Relaxed structures from a DFT study of these cases:
- the reaction O-H* + HfCl4 → O-HfCl3* + HCl at a full inhibitor layer of aniline (bound by aniline + OH* → C6H6N* + H2O; 3.9 per nm²), less one molecule per cell, on amorphous Ta2O5 with 4.7 OH per nm²
- the reaction [C6H6N]* + HfCl4 → Cl* + [C6H6N]HfCl3 at a full inhibitor layer of aniline (bound by aniline + OH* → C6H6N* + H2O; 3.9 per nm²), less one molecule per cell, on amorphous Ta2O5 with 4.7 OH per nm²
- the reaction [C6H5N]H* + HfCl4 → [C6H5N]HfCl3* + HCl at a full inhibitor layer of aniline (bound by aniline + OH* → C6H6N* + H2O; 3.9 per nm²) on amorphous Ta2O5 with 4.7 OH per nm²
- HfCl4 adsorbed on a full inhibitor layer of aniline (bound by aniline + OH* → C6H6N* + H2O; 3.9 per nm²) on amorphous Ta2O5 with 4.7 OH per nm²
- HfCl4 adsorbed on a full inhibitor layer of aniline (bound by aniline + OH* → C6H6N* + H2O; 3.9 per nm²), less one molecule per cell, on amorphous Ta2O5 with 4.7 OH per nm²

They can include metastable forms and reference structures, such as a clean host or a free molecule. Learned potentials proposed many of the starting structures, and made any amorphous part.

A slab (C24H32N4O62Ta24), relaxed in r2SCAN+rVV10 with the first 49 atoms held:
146
Lattice="11.1278 0 0 -0.443 11.4116 0 0 0 30" pbc="T T F"
H 3.724 9.519 6
H 2.882 7.387 6.176
O 2.842 9.295 6.318
O 2.924 6.495 6.567
H 0.595 9.244 6.573
H 1.854 0.684 7.546
O 0.745 9.534 7.479
H 6.773 5.905 7.679
O 9.882 7.999 7.74
O 7.698 6.181 7.752
O 4.599 10.291 7.785
O 2.536 0.328 8.125
O 4.84 5.154 8.054
Ta 2.679 9.712 8.248
Ta 3.183 6.081 8.387
O 7.596 0.341 8.471
O 9.711 10.951 8.577
H 5.228 4.593 8.747
O 1.61 5.16 8.701
O 10.525 2.332 8.774
O 10.202 5.142 8.752
Ta 9.133 6.652 8.841
O 3.209 7.957 8.753
Ta 5.841 0.005 9.033
O 1.934 2.64 8.963
Ta 10.502 9.309 9.037
O 4.866 1.625 9.154
Ta 9.224 1.087 9.33
Ta 0.371 3.85 9.551
O 7.918 2.576 9.663
O 1.227 9.525 9.707
Ta 3.028 1.444 9.814
O 8.508 8.423 9.819
O 3.427 10.754 9.916
O -0.254 7.551 10.129
O 3.652 5.793 10.381
O 8.093 5.995 10.474
O 5.946 4.169 10.618
O 5.814 10.594 10.649
Ta 7.89 4.029 10.814
O 9.86 3.814 10.904
O 9.649 0.663 11.041
O 5.704 8.032 10.97
O 10.435 9.963 11.014
O 1.763 1.004 11.234
O 3.557 2.826 11.165
O 1.224 3.877 11.188
Ta 7.494 7.897 11.373
O 2.809 8.551 11.393
Ta 4.324 4.608 11.55
Ta 0.822 8.411 11.566
Ta 4.367 9.516 11.553
Ta -0.266 11.355 12.279
O 1.354 6.81 12.496
O 7.625 9.369 12.547
O 3.805 11.186 12.523
O -0.059 1.988 12.582
O 7.999 3.495 12.575
Ta 1.929 2.698 12.692
O 1.006 9.97 12.731
O 10.271 8.064 12.752
O 2.913 4.627 12.937
O 5.376 5.495 12.907
Ta 10.065 3.596 12.963
O 9.964 5.438 12.969
O 7.727 6.808 13.001
O 4.832 8.909 13.255
O 3.549 2.322 13.686
O 9.61 10.954 13.66
O 1.644 0.854 13.779
O 0.777 3.92 13.794
H 8.051 1.337 13.864
Ta 3.51 0.4 14.075
O 7.545 0.554 14.112
Ta 1.837 5.839 14.117
Ta 9.715 6.977 14.108
Ta 6.528 5.923 14.32
Ta 8.031 10.082 14.31
O 9.36 3.126 14.693
O 2.941 7.327 14.673
O 0.197 6.521 14.981
O 8.73 8.459 14.982
O 8.375 5.664 15.147
Ta 4.242 8.613 15.087
O 3.101 10.13 15.052
O 6.192 9.988 15.209
O 4.929 0.909 15.349
H 10.755 0.907 15.299
H 3.217 3.955 15.296
O 6.328 4.298 15.309
O 5.725 7.227 15.288
N 2.719 4.777 15.634
Ta 8.077 3.779 15.918
Ta 6.58 0.389 16.043
C 10.66 1.017 16.367
O 7.433 2.082 16.41
N 8.272 10.915 16.369
H 1.143 2.423 16.491
H 1.749 9.44 16.904
C 9.665 0.314 17.048
C 0.397 1.866 17.05
C 2.985 4.972 16.979
H 8.011 10.155 16.995
H 4.441 3.39 17.078
H 8.387 6.901 17.067
N 4.278 8.6 17.124
H 1.56 6.572 17.233
H 5.101 8.153 17.517
C 3.928 4.164 17.64
N 8.817 4.294 17.674
C 2.315 5.96 17.716
O 5.678 11.367 17.794
C 2.198 9.618 17.872
C 8.97 6.728 17.96
C 3.516 9.193 18.115
H 9.1 3.444 18.167
H 9.299 8.815 18.298
C 9.572 0.472 18.439
C 0.303 2.021 18.428
C 9.236 5.423 18.392
H 5.027 10.918 18.357
H 0.457 10.57 18.647
C 9.474 7.81 18.67
H 0.986 2.681 18.95
C 1.467 10.244 18.865
C 4.214 4.366 18.981
H 8.346 11.362 18.98
C 10.448 1.313 19.118
C 2.611 6.154 19.056
C 4.044 9.383 19.407
H 4.951 3.737 19.468
C 9.956 5.243 19.579
H 2.091 6.934 19.6
H 5.039 9.006 19.629
C 3.563 5.367 19.699
C 10.207 7.627 19.837
H 10.159 4.236 19.925
C 2.008 10.455 20.132
H 10.358 1.413 20.194
C 10.431 6.333 20.291
H 10.605 8.478 20.375
C 3.295 10.007 20.399
H 3.791 5.529 20.745
H 1.429 10.955 20.899
H -0.131 6.165 21.2
H 3.727 10.14 21.384

A slab (C24H32N4O62Ta24), relaxed in r2SCAN+rVV10 with the first 49 atoms held:
146
Lattice="11.1278 0 0 -0.443 11.4116 0 0 0 30" pbc="T T F"
H 3.724 9.519 6
H 2.882 7.387 6.176
O 2.842 9.295 6.318
O 2.924 6.495 6.567
H 0.595 9.244 6.573
H 1.854 0.684 7.546
O 0.745 9.534 7.479
H 6.773 5.905 7.679
O 9.882 7.999 7.74
O 7.698 6.181 7.752
O 4.599 10.291 7.785
O 2.536 0.328 8.125
O 4.84 5.154 8.054
Ta 2.679 9.712 8.248
Ta 3.183 6.081 8.387
O 7.596 0.341 8.471
O 9.711 10.951 8.577
H 5.228 4.593 8.747
O 1.61 5.16 8.701
O 10.525 2.332 8.774
O 10.202 5.142 8.752
Ta 9.133 6.652 8.841
O 3.209 7.957 8.753
Ta 5.841 0.005 9.033
O 1.934 2.64 8.963
Ta 10.502 9.309 9.037
O 4.866 1.625 9.154
Ta 9.224 1.087 9.33
Ta 0.371 3.85 9.551
O 7.918 2.576 9.663
O 1.227 9.525 9.707
Ta 3.028 1.444 9.814
O 8.508 8.423 9.819
O 3.427 10.754 9.916
O -0.254 7.551 10.129
O 3.652 5.793 10.381
O 8.093 5.995 10.474
O 5.946 4.169 10.618
O 5.814 10.594 10.649
Ta 7.89 4.029 10.814
O 9.86 3.814 10.904
O 9.649 0.663 11.041
O 5.704 8.032 10.97
O 10.435 9.963 11.014
O 1.763 1.004 11.234
O 3.557 2.826 11.165
O 1.224 3.877 11.188
Ta 7.494 7.897 11.373
O 2.809 8.551 11.393
Ta 4.324 4.608 11.551
Ta 0.822 8.414 11.565
Ta 4.367 9.517 11.553
Ta -0.266 11.358 12.278
O 1.356 6.81 12.496
O 7.629 9.369 12.546
O 3.805 11.185 12.522
O -0.059 1.99 12.58
O 7.999 3.494 12.575
Ta 1.931 2.701 12.693
O 1.007 9.973 12.729
O 10.275 8.063 12.754
O 2.912 4.623 12.936
O 5.377 5.496 12.907
Ta 10.065 3.597 12.963
O 9.963 5.438 12.97
O 7.727 6.809 13.002
O 4.831 8.909 13.256
O 3.552 2.321 13.683
O 9.611 10.957 13.659
O 1.644 0.855 13.778
O 0.776 3.923 13.795
H 8.046 1.338 13.857
Ta 3.509 0.399 14.073
O 7.542 0.553 14.108
Ta 1.831 5.839 14.116
Ta 9.712 6.98 14.109
Ta 6.528 5.923 14.322
Ta 8.031 10.085 14.308
O 9.359 3.124 14.692
O 2.935 7.33 14.675
O 0.194 6.52 14.982
O 8.73 8.461 14.981
O 3.097 10.13 15.049
O 8.374 5.665 15.148
Ta 4.236 8.61 15.086
O 6.194 9.989 15.208
O 4.929 0.908 15.349
H 10.76 0.91 15.302
H 3.224 3.962 15.297
O 6.327 4.299 15.313
O 5.723 7.227 15.288
N 2.72 4.781 15.634
Ta 8.078 3.778 15.917
Ta 6.579 0.388 16.043
C 10.665 1.014 16.371
O 7.434 2.08 16.406
N 8.272 10.919 16.366
H 1.157 2.41 16.504
H 1.74 9.413 16.889
C 9.667 0.313 17.048
C 2.968 4.972 16.981
H 8.012 10.155 16.989
C 0.407 1.854 17.059
H 4.416 3.383 17.097
H 8.35 6.89 17.089
N 4.277 8.604 17.123
H 1.553 6.583 17.218
H 5.104 8.168 17.518
C 3.898 4.158 17.655
N 8.836 4.287 17.667
C 2.295 5.963 17.711
O 5.674 11.367 17.795
C 2.18 9.592 17.861
C 8.933 6.72 17.983
H 9.142 3.437 18.146
C 3.502 9.186 18.111
H 5.013 10.921 18.348
C 9.573 0.466 18.44
C 0.313 2.002 18.438
C 9.227 5.416 18.4
H 9.21 8.809 18.354
H 0.417 10.507 18.632
C 9.408 7.803 18.71
C 1.432 10.198 18.855
H 1.001 2.655 18.963
C 4.159 4.349 19.002
H 8.343 11.358 18.977
C 10.453 1.298 19.123
C 2.57 6.15 19.057
C 4.02 9.379 19.406
H 4.881 3.711 19.5
C 9.953 5.237 19.583
H 2.047 6.932 19.595
H 5.02 9.017 19.632
C 3.503 5.353 19.713
H 10.179 4.229 19.915
C 10.144 7.621 19.875
C 1.961 10.408 20.127
H 10.363 1.394 20.2
C 10.399 6.327 20.312
H 10.519 8.474 20.426
C 3.254 9.982 20.398
H 3.715 5.507 20.764
H 1.367 10.889 20.894
H -0.158 6.16 21.218
H 3.677 10.114 21.387

A slab (C24Cl4H32HfN4O62Ta24), relaxed in r2SCAN+rVV10 with the first 49 atoms held:
151
Lattice="11.1278 0 0 -0.443 11.4116 0 0 0 27.5" pbc="T T F"
H 3.724 9.519 6
H 2.882 7.387 6.176
O 2.842 9.295 6.318
O 2.924 6.495 6.567
H 0.595 9.244 6.573
H 1.854 0.684 7.546
O 0.745 9.534 7.479
H 6.773 5.905 7.679
O 9.882 7.999 7.74
O 7.698 6.181 7.752
O 4.599 10.291 7.785
O 2.536 0.328 8.125
O 4.84 5.154 8.054
Ta 2.679 9.712 8.248
Ta 3.183 6.081 8.387
O 7.596 0.341 8.471
O 9.711 10.951 8.577
H 5.228 4.593 8.747
O 1.61 5.16 8.701
O 10.525 2.332 8.774
O 10.202 5.142 8.752
Ta 9.133 6.652 8.841
O 3.209 7.957 8.753
Ta 5.841 0.005 9.033
O 1.934 2.64 8.963
Ta 10.502 9.309 9.037
O 4.866 1.625 9.154
Ta 9.224 1.087 9.33
Ta 0.371 3.85 9.551
O 7.918 2.576 9.663
O 1.227 9.525 9.707
Ta 3.028 1.444 9.814
O 8.508 8.423 9.819
O 3.427 10.754 9.916
O -0.254 7.551 10.129
O 3.652 5.793 10.381
O 8.093 5.995 10.474
O 5.946 4.169 10.618
O 5.814 10.594 10.649
Ta 7.89 4.029 10.814
O 9.86 3.814 10.904
O 9.649 0.663 11.041
O 5.704 8.032 10.97
O 10.435 9.963 11.014
O 1.763 1.004 11.234
O 3.557 2.826 11.165
O 1.224 3.877 11.188
Ta 7.494 7.897 11.373
O 2.809 8.551 11.393
Ta 4.365 9.521 11.548
Ta 4.327 4.613 11.554
Ta 0.822 8.413 11.566
Ta -0.267 11.36 12.276
O 1.354 6.813 12.502
O 7.633 9.363 12.544
O 3.815 11.192 12.513
O -0.062 1.993 12.58
O 8.003 3.46 12.569
Ta 1.933 2.7 12.69
O 10.266 8.06 12.748
O 1.001 9.972 12.727
O 2.909 4.621 12.933
O 5.37 5.525 12.899
Ta 10.056 3.592 12.969
O 9.941 5.432 12.957
O 7.716 6.805 13.014
O 4.824 8.91 13.254
O 3.552 2.32 13.683
O 9.606 10.96 13.657
O 1.636 0.857 13.77
H 7.947 1.322 13.811
O 0.776 3.924 13.798
Ta 3.498 0.394 14.063
O 7.491 0.52 14.092
Ta 1.812 5.815 14.113
Ta 9.683 6.974 14.089
Ta 6.506 5.933 14.339
Ta 8.041 10.083 14.316
O 9.376 3.176 14.719
O 2.897 7.329 14.685
O 0.164 6.502 14.968
O 8.727 8.453 14.984
O 3.026 10.103 14.969
Ta 4.196 8.602 15.061
O 6.298 4.261 15.231
O 8.343 5.668 15.19
O 6.185 9.954 15.206
H 10.723 0.97 15.293
H 3.279 3.998 15.326
O 5.654 7.206 15.311
O 4.879 0.847 15.401
N 2.753 4.814 15.635
Ta 8.029 3.759 15.912
Ta 6.556 0.326 16.036
O 7.362 2.057 16.335
N 8.267 10.908 16.345
C 10.613 1.071 16.361
H 1.03 2.55 16.507
H 1.694 9.706 16.746
C 3.069 5.128 16.95
H 10.054 6.169 16.924
C 9.642 0.329 17.031
H 8.039 10.13 16.967
C 0.302 1.959 17.055
H 4.725 3.761 17.084
N 4.205 8.791 17.098
H 1.452 6.521 17.165
H 5.052 8.416 17.518
C 4.146 4.514 17.61
C 2.3 6.061 17.657
N 8.48 4.188 17.786
C 2.056 9.729 17.765
O 5.725 11.32 17.842
C 9.862 6.183 17.986
C 3.371 9.31 18.048
H 8.258 7.533 18.285
H -0.075 7.927 18.307
C 9.545 0.459 18.423
C 0.175 2.114 18.43
H 8.103 3.447 18.382
Cl 7.29 8.383 18.521
H 0.199 10.432 18.532
C 9.084 5.174 18.564
C 10.45 7.162 18.781
C 1.203 10.111 18.785
C 4.461 4.858 18.915
H 0.8 2.822 18.961
C 2.604 6.375 18.971
H 8.367 11.284 18.963
C 10.364 1.346 19.111
H 5.296 4.372 19.405
C 3.797 9.379 19.401
Cl 3.52 1.518 19.458
H 1.984 7.086 19.504
Hf 5.491 0.298 19.607
C 3.696 5.793 19.605
H 4.746 8.916 19.662
Cl 6.865 2.19 19.984
C 8.924 5.17 19.957
C 1.595 10.074 20.124
H 10.252 1.444 20.185
C 10.278 7.16 20.158
H 8.331 4.392 20.421
C 2.892 9.702 20.427
H 3.937 6.051 20.629
C 9.515 6.152 20.737
H 10.738 7.928 20.767
H 0.904 10.362 20.905
H 3.23 9.653 21.456
Cl 5.973 10.587 21.477
H 9.372 6.128 21.811

A slab (C24Cl3H31HfN4O62Ta24), relaxed in r2SCAN+rVV10 with the first 49 atoms held:
149
Lattice="11.1278 0 0 -0.443 11.4116 0 0 0 27.5" pbc="T T F"
H 3.724 9.519 6
H 2.882 7.387 6.176
O 2.842 9.295 6.318
O 2.924 6.495 6.567
H 0.595 9.244 6.573
H 1.854 0.684 7.546
O 0.745 9.534 7.479
H 6.773 5.905 7.679
O 9.882 7.999 7.74
O 7.698 6.181 7.752
O 4.599 10.291 7.785
O 2.536 0.328 8.125
O 4.84 5.154 8.054
Ta 2.679 9.712 8.248
Ta 3.183 6.081 8.387
O 7.596 0.341 8.471
O 9.711 10.951 8.577
H 5.228 4.593 8.747
O 1.61 5.16 8.701
O 10.525 2.332 8.774
O 10.202 5.142 8.752
Ta 9.133 6.652 8.841
O 3.209 7.957 8.753
Ta 5.841 0.005 9.033
O 1.934 2.64 8.963
Ta 10.502 9.309 9.037
O 4.866 1.625 9.154
Ta 9.224 1.087 9.33
Ta 0.371 3.85 9.551
O 7.918 2.576 9.663
O 1.227 9.525 9.707
Ta 3.028 1.444 9.814
O 8.508 8.423 9.819
O 3.427 10.754 9.916
O -0.254 7.551 10.129
O 3.652 5.793 10.381
O 8.093 5.995 10.474
O 5.946 4.169 10.618
O 5.814 10.594 10.649
Ta 7.89 4.029 10.814
O 9.86 3.814 10.904
O 9.649 0.663 11.041
O 5.704 8.032 10.97
O 10.435 9.963 11.014
O 1.763 1.004 11.234
O 3.557 2.826 11.165
O 1.224 3.877 11.188
Ta 7.494 7.897 11.373
O 2.809 8.551 11.393
Ta 4.363 9.52 11.548
Ta 4.326 4.608 11.553
Ta 0.817 8.411 11.571
Ta -0.262 11.359 12.274
O 1.364 6.816 12.513
O 7.637 9.369 12.541
O 3.816 11.187 12.522
O -0.056 1.992 12.58
O 8 3.492 12.573
Ta 1.936 2.697 12.696
O 1.011 9.974 12.722
O 10.276 8.055 12.757
O 2.911 4.619 12.942
O 5.379 5.482 12.916
Ta 10.06 3.594 12.957
O 9.969 5.433 12.958
O 7.718 6.809 13
O 4.823 8.905 13.256
O 3.559 2.32 13.686
O 9.627 10.954 13.661
O 1.647 0.858 13.774
O 0.776 3.917 13.804
H 8.113 1.337 13.943
Ta 3.51 0.398 14.074
O 7.578 0.554 14.129
Ta 1.814 5.815 14.119
Ta 9.702 6.964 14.111
Ta 6.526 5.931 14.333
Ta 8.056 10.07 14.31
O 9.349 3.114 14.687
O 2.908 7.329 14.699
O 0.178 6.496 14.987
O 8.738 8.448 14.985
O 3.041 10.113 15.003
O 8.363 5.67 15.135
Ta 4.202 8.606 15.062
O 6.209 9.974 15.177
H 10.705 0.971 15.298
O 6.331 4.297 15.321
O 5.689 7.223 15.292
O 4.914 0.863 15.388
H 3.277 4.017 15.368
N 2.721 4.817 15.665
Ta 8.073 3.76 15.916
Ta 6.594 0.351 16.023
C 10.622 1.05 16.37
O 7.42 2.047 16.38
N 8.293 10.872 16.368
H 1.041 2.526 16.509
H 1.723 9.507 16.831
C 2.982 5.129 16.991
H 8.072 10.087 16.98
C 9.676 0.281 17.051
C 0.329 1.921 17.063
N 4.289 8.76 17.104
H 4.654 3.786 17.167
H 1.337 6.511 17.176
H 5.172 8.445 17.494
N 8.868 4.35 17.607
H 6.856 6.115 17.644
C 4.045 4.523 17.682
C 2.179 6.05 17.681
C 2.113 9.569 17.838
O 5.758 11.305 17.823
H 9.551 3.695 17.995
C 3.458 9.238 18.086
C 7.743 6.429 18.186
C 8.846 5.574 18.287
C 9.616 0.382 18.447
C 0.245 2.036 18.447
H 0.233 10.134 18.658
C 7.766 7.664 18.82
H 6.904 8.32 18.751
C 1.268 9.9 18.881
H 0.904 2.712 18.98
C 4.313 4.854 19.001
C 2.448 6.361 19.005
H 8.443 11.203 18.991
C 10.452 1.249 19.135
H 10.804 5.307 19.137
C 9.944 5.964 19.061
C 3.922 9.341 19.42
H 5.139 4.374 19.511
H 1.82 7.083 19.515
Hf 5.626 0.39 19.589
Cl 3.551 1.445 19.572
C 8.861 8.057 19.58
C 3.519 5.779 19.672
C 9.946 7.194 19.702
H 4.909 8.951 19.655
Cl 6.919 2.332 19.783
H 8.858 9.011 20.093
H 10.371 1.319 20.214
C 1.709 9.914 20.205
H 10.801 7.481 20.301
C 3.038 9.628 20.469
H 3.728 6.034 20.704
H 1.028 10.162 21.009
Cl 6.253 10.639 21.351
H 3.411 9.619 21.487

A slab (C24Cl4H32HfN4O62Ta24), relaxed in r2SCAN+rVV10 with the first 49 atoms held:
151
Lattice="11.1278 0 0 -0.443 11.4116 0 0 0 27.5" pbc="T T F"
H 3.724 9.519 6
H 2.882 7.387 6.176
O 2.842 9.295 6.318
O 2.924 6.495 6.567
H 0.595 9.244 6.573
H 1.854 0.684 7.546
O 0.745 9.534 7.479
H 6.773 5.905 7.679
O 9.882 7.999 7.74
O 7.698 6.181 7.752
O 4.599 10.291 7.785
O 2.536 0.328 8.125
O 4.84 5.154 8.054
Ta 2.679 9.712 8.248
Ta 3.183 6.081 8.387
O 7.596 0.341 8.471
O 9.711 10.951 8.577
H 5.228 4.593 8.747
O 1.61 5.16 8.701
O 10.525 2.332 8.774
O 10.202 5.142 8.752
Ta 9.133 6.652 8.841
O 3.209 7.957 8.753
Ta 5.841 0.005 9.033
O 1.934 2.64 8.963
Ta 10.502 9.309 9.037
O 4.866 1.625 9.154
Ta 9.224 1.087 9.33
Ta 0.371 3.85 9.551
O 7.918 2.576 9.663
O 1.227 9.525 9.707
Ta 3.028 1.444 9.814
O 8.508 8.423 9.819
O 3.427 10.754 9.916
O -0.254 7.551 10.129
O 3.652 5.793 10.381
O 8.093 5.995 10.474
O 5.946 4.169 10.618
O 5.814 10.594 10.649
Ta 7.89 4.029 10.814
O 9.86 3.814 10.904
O 9.649 0.663 11.041
O 5.704 8.032 10.97
O 10.435 9.963 11.014
O 1.763 1.004 11.234
O 3.557 2.826 11.165
O 1.224 3.877 11.188
Ta 7.494 7.897 11.373
O 2.809 8.551 11.393
Ta 4.326 4.618 11.552
Ta 0.82 8.405 11.575
Ta 4.368 9.513 11.555
Ta -0.26 11.359 12.274
O 1.37 6.809 12.524
O 7.625 9.376 12.532
O 3.81 11.179 12.53
O -0.068 1.989 12.6
O 8.016 3.438 12.554
Ta 1.924 2.704 12.69
O 1.009 9.97 12.728
O 5.362 5.596 12.847
O 10.291 8.053 12.777
O 2.914 4.625 12.936
Ta 10.052 3.602 12.978
O 9.928 5.439 13.002
O 7.744 6.819 13.001
O 4.825 8.901 13.262
O 9.607 10.963 13.648
O 3.548 2.322 13.687
O 1.652 0.85 13.779
H 7.941 1.374 13.785
O 0.772 3.924 13.795
Ta 3.52 0.404 14.079
O 7.516 0.569 14.104
Ta 1.878 5.86 14.146
Ta 9.721 6.983 14.146
Ta 6.539 5.933 14.274
Ta 8.027 10.102 14.293
O 9.304 3.241 14.738
O 2.97 7.322 14.719
O 6.426 4.147 14.947
O 0.213 6.516 14.994
O 8.733 8.49 14.965
Ta 4.281 8.635 15.113
O 3.121 10.137 15.08
H 10.684 0.999 15.242
H 3.05 3.814 15.166
O 8.328 5.749 15.225
O 6.183 9.995 15.214
O 5.695 7.172 15.303
O 4.941 0.918 15.354
N 2.751 4.684 15.605
Ta 6.601 0.414 16.048
Ta 8.011 3.833 15.967
C 10.624 1.066 16.316
N 8.277 10.924 16.33
O 7.48 2.098 16.446
H 1.069 2.51 16.443
H 3.497 2.484 16.864
H 8.045 10.141 16.939
C 9.677 0.311 17.006
C 0.357 1.914 17.004
C 3.041 4.589 16.956
N 4.32 8.57 17.151
H 2.125 10.114 17.199
H 2.725 6.664 17.387
C 3.398 3.348 17.515
H 5.028 7.908 17.459
H 10.035 3.848 17.726
N 9.218 4.466 17.652
H 7.692 6.734 17.655
Cl 6.321 4.729 17.762
C 2.98 5.7 17.807
O 5.721 11.377 17.788
C 9.635 5.817 17.931
C 8.708 6.866 17.989
C 2.638 10.032 18.149
H 0.564 5.266 18.245
C 3.783 9.225 18.248
C -0.161 6.071 18.278
C 9.626 0.411 18.403
C 0.296 2.019 18.391
C 9.111 8.125 18.434
H 8.363 8.905 18.524
H 5.254 10.878 18.473
C 0.227 7.336 18.677
C 10.426 8.371 18.773
H 0.974 2.676 18.923
C 3.64 3.217 18.872
H 1.261 7.519 18.94
H 8.423 11.271 18.947
C 10.488 1.254 19.086
H 10.736 9.353 19.109
C 3.248 5.566 19.163
H 1.289 11.344 19.151
H 3.908 2.245 19.273
C 2.165 10.715 19.259
C 4.408 9.111 19.506
Hf 8.023 4.479 19.605
H 5.28 8.47 19.605
C 3.565 4.325 19.711
H 3.209 6.441 19.804
H 10.416 1.332 20.164
Cl 7.122 2.421 20.174
C 2.796 10.607 20.496
C 3.915 9.791 20.613
H 3.77 4.23 20.77
Cl 10.005 4.306 20.85
Cl 6.917 6.117 20.857
H 2.416 11.146 21.355
H 4.415 9.68 21.568

A slab (C18ClH26N3O62Ta24), relaxed in r2SCAN+rVV10 with the first 49 atoms held:
134
Lattice="11.1278 0 0 -0.443 11.4116 0 0 0 27.5" pbc="T T F"
H 3.724 9.519 6
H 2.882 7.387 6.176
O 2.842 9.295 6.318
O 2.924 6.495 6.567
H 0.595 9.244 6.573
H 1.854 0.684 7.546
O 0.745 9.534 7.479
H 6.773 5.905 7.679
O 9.882 7.999 7.74
O 7.698 6.181 7.752
O 4.599 10.291 7.785
O 2.536 0.328 8.125
O 4.84 5.154 8.054
Ta 2.679 9.712 8.248
Ta 3.183 6.081 8.387
O 7.596 0.341 8.471
O 9.711 10.951 8.577
H 5.228 4.593 8.747
O 1.61 5.16 8.701
O 10.525 2.332 8.774
O 10.202 5.142 8.752
Ta 9.133 6.652 8.841
O 3.209 7.957 8.753
Ta 5.841 0.005 9.033
O 1.934 2.64 8.963
Ta 10.502 9.309 9.037
O 4.866 1.625 9.154
Ta 9.224 1.087 9.33
Ta 0.371 3.85 9.551
O 7.918 2.576 9.663
O 1.227 9.525 9.707
Ta 3.028 1.444 9.814
O 8.508 8.423 9.819
O 3.427 10.754 9.916
O -0.254 7.551 10.129
O 3.652 5.793 10.381
O 8.093 5.995 10.474
O 5.946 4.169 10.618
O 5.814 10.594 10.649
Ta 7.89 4.029 10.814
O 9.86 3.814 10.904
O 9.649 0.663 11.041
O 5.704 8.032 10.97
O 10.435 9.963 11.014
O 1.763 1.004 11.234
O 3.557 2.826 11.165
O 1.224 3.877 11.188
Ta 7.494 7.897 11.373
O 2.809 8.551 11.393
Ta 4.323 4.606 11.551
Ta 0.82 8.411 11.566
Ta 4.367 9.517 11.555
Ta -0.264 11.356 12.278
O 1.353 6.804 12.488
O 7.63 9.366 12.542
O 3.805 11.186 12.526
O -0.063 1.99 12.59
O 8.009 3.477 12.572
Ta 1.929 2.698 12.696
O 1.005 9.97 12.732
O 10.274 8.061 12.754
O 2.912 4.629 12.935
O 5.388 5.468 12.917
Ta 10.069 3.607 12.955
O 9.955 5.444 12.966
O 7.724 6.808 13.005
O 4.835 8.911 13.256
O 3.551 2.326 13.686
O 9.607 10.958 13.653
O 1.649 0.857 13.776
H 7.976 1.336 13.792
O 0.774 3.925 13.793
Ta 3.516 0.404 14.078
O 7.518 0.541 14.09
Ta 1.841 5.848 14.114
Ta 9.712 6.983 14.117
Ta 6.544 5.918 14.321
Ta 8.031 10.09 14.309
O 9.353 3.185 14.716
O 2.933 7.341 14.665
O 0.197 6.521 14.98
O 8.737 8.469 14.979
Ta 4.242 8.619 15.089
O 3.103 10.136 15.062
O 8.377 5.687 15.167
O 6.192 9.982 15.216
O 4.936 0.914 15.344
H 10.739 0.952 15.262
H 3.243 3.965 15.285
O 6.371 4.254 15.289
O 5.711 7.207 15.278
N 2.74 4.784 15.621
Ta 8.089 3.785 15.948
Ta 6.585 0.385 16.045
C 10.662 1.044 16.333
N 8.279 10.929 16.349
O 7.436 2.085 16.388
H 1.145 2.45 16.454
C 9.684 0.327 17.022
C 0.41 1.882 17.017
C 2.973 4.964 16.974
H 1.788 9.504 16.966
H 8.046 10.157 16.972
H 4.412 3.367 17.098
N 4.291 8.575 17.121
H 1.569 6.583 17.198
H 5.106 8.096 17.491
C 3.887 4.14 17.654
C 2.291 5.951 17.702
O 5.668 11.368 17.788
C 2.252 9.625 17.936
Cl 8.778 4.459 18.021
C 3.56 9.158 18.143
C 9.618 0.458 18.415
C 0.338 2.013 18.398
H 5.055 10.895 18.373
H 0.544 10.584 18.779
H 1.019 2.674 18.92
C 4.121 4.312 19.009
C 1.549 10.224 18.967
H 8.404 11.335 18.961
C 10.499 1.291 19.091
C 2.531 6.114 19.057
C 4.116 9.291 19.43
H 4.832 3.666 19.512
H 2.001 6.889 19.598
H 5.107 8.889 19.618
C 3.449 5.303 19.721
H 10.421 1.384 20.169
C 2.113 10.369 20.232
C 3.397 9.889 20.458
H 3.631 5.437 20.78
H 1.555 10.842 21.03
H 3.848 9.975 21.44
